Relaxed structures: In0.3125Al0.6875As0.3125P0.6875/In0.0625Al0.5Ga0.4375As0.8125P0.1875 on In0.125Ga0.875As(001)

Each layer is strained to the substrate's lattice, and an alloy is one quasirandom cell.

Bulk In0.0625Al0.5Ga0.4375As0.8125P0.1875, strained in its (001) plane (8 Al, 13 As, 7 Ga, 1 In and 3 P atoms), relaxed in r2SCAN+rVV10:
32
Lattice="8.0681 0 0 0 8.0681 0 0 0 11.1745" pbc="T T T"
Al 8.046 0.014 0.709
Ga 4.091 4.054 0.721
Al 4.064 8.034 0.679
Al 8.012 4.02 0.75
As 6.046 0.006 2.115
As 2.024 4.042 2.082
P 6.046 4.031 2.106
As 2.027 8.06 2.082
Al 6.045 2.066 3.442
Ga 2.024 2.028 3.491
Al 2.018 6.042 3.506
Al 6.052 6.006 3.461
As 4.062 2.033 4.862
As 8.038 2.03 4.864
As 4.05 6.037 4.887
As 8.053 6.038 4.889
Ga 4.059 0.018 6.254
Al 8.041 0.01 6.266
Ga 4.09 4.019 6.297
Ga 8.009 4.025 6.305
As 2.021 0.084 7.612
As 2.021 3.956 7.613
P 6.042 4.041 7.69
As 6.043 8.058 7.699
Ga 6.047 2.064 9.038
Ga 2.023 2.029 9.085
In 2.057 6.046 9.13
Al 6.005 6.002 9.086
As 4.051 2.027 10.479
As 8.054 2.031 10.475
P 4.146 6.033 10.561
As 7.955 6.037 10.557

A superlattice of the two layers (31 Al, 26 As, 9 Ga, 8 In and 22 P atoms), relaxed in r2SCAN:
96
Lattice="8.0681 0 0 0 8.0681 0 0 0 33.5425" pbc="T T T"
Al 0.028 4.051 0.713
Al 4.012 4.056 0.727
In 0.05 8.054 0.699
Al 3.98 8.051 0.731
P 6.06 4.133 1.987
P 2.016 4.03 2.074
P 2.109 0.002 2.203
As 5.962 7.966 2.152
Al 2.03 6.009 3.444
Al 2.035 2.055 3.47
In 6.047 2.108 3.52
Al 6.049 5.948 3.517
P 0.038 5.946 4.789
P 4.005 5.929 4.788
P 0.125 2.107 4.888
P 3.919 2.114 4.903
Al 0.093 4.051 6.247
Al 3.953 4.056 6.239
In 0.041 8.038 6.286
In 3.998 8.024 6.264
As 6.04 4.122 7.544
P 2.041 4.041 7.667
P 6.044 7.98 7.751
P 2.03 0.006 7.867
Al 2.035 6.006 9.047
In 5.989 2.037 9.134
Al 2.074 2.074 9.094
Al 6.026 6.039 9.082
As 0.018 5.927 10.419
As 0.11 2.139 10.536
As 4.002 6.035 10.511
P 3.911 2.041 10.621
Al 3.938 0.017 11.915
In 0.089 8.032 11.943
Al 3.995 4.028 11.961
Al 0.031 4.071 12.003
P 6.038 4.129 13.236
As 5.942 7.975 13.298
P 2.027 4.048 13.36
P 2.129 8.066 13.461
Al 2.038 2.05 14.725
In 6.037 2.07 14.726
Al 2.046 6.026 14.727
Al 6.025 5.994 14.715
P 8.067 6.036 16.015
P 0.102 2.031 16.116
P 4.037 6.018 16.071
P 3.937 2.046 16.154
Ga 4.042 4.051 17.448
Al 8.051 4.055 17.396
Al 0.02 8.048 17.354
Al 4.014 8.051 17.376
P 6.062 4.045 18.749
As 6.058 8.06 18.739
As 1.999 4.059 18.82
As 2.011 8.042 18.808
Al 6.059 2.062 20.087
Al 6.054 6.009 20.129
Ga 2.009 2.025 20.198
Al 2.012 6.044 20.241
As 4.077 2.033 21.537
As 8.021 2.028 21.563
As 4.064 6.038 21.585
As 8.034 6.041 21.595
Ga 4.069 0.022 22.953
Al 8.034 0.012 22.969
Ga 4.098 4.015 22.997
Ga 8.001 4.024 23.01
As 2.021 0.083 24.313
As 2.021 3.956 24.319
P 6.041 4.042 24.406
As 6.046 8.059 24.411
Ga 2.019 2.026 25.798
Ga 6.05 2.063 25.752
Al 6.008 6.005 25.804
In 2.054 6.048 25.85
As 4.055 2.019 27.187
As 8.048 2.032 27.201
P 4.151 6.039 27.28
As 7.95 6.038 27.295
Al 8.034 0.021 28.627
Ga 4.1 4.047 28.597
Al 4.074 8.039 28.585
Al 8.001 4.013 28.668
As 2.032 0.003 29.976
As 2.045 4.034 29.957
P 6.021 4.019 30.028
As 6.04 0.016 30.057
Ga 2.054 2.037 31.393
Al 6.017 2.072 31.414
Al 2.041 6.036 31.367
Al 6.025 5.996 31.389
As 0.018 5.943 32.722
As 0.007 2.122 32.757
As 4.013 6.05 32.827
As 4.031 2.022 32.878
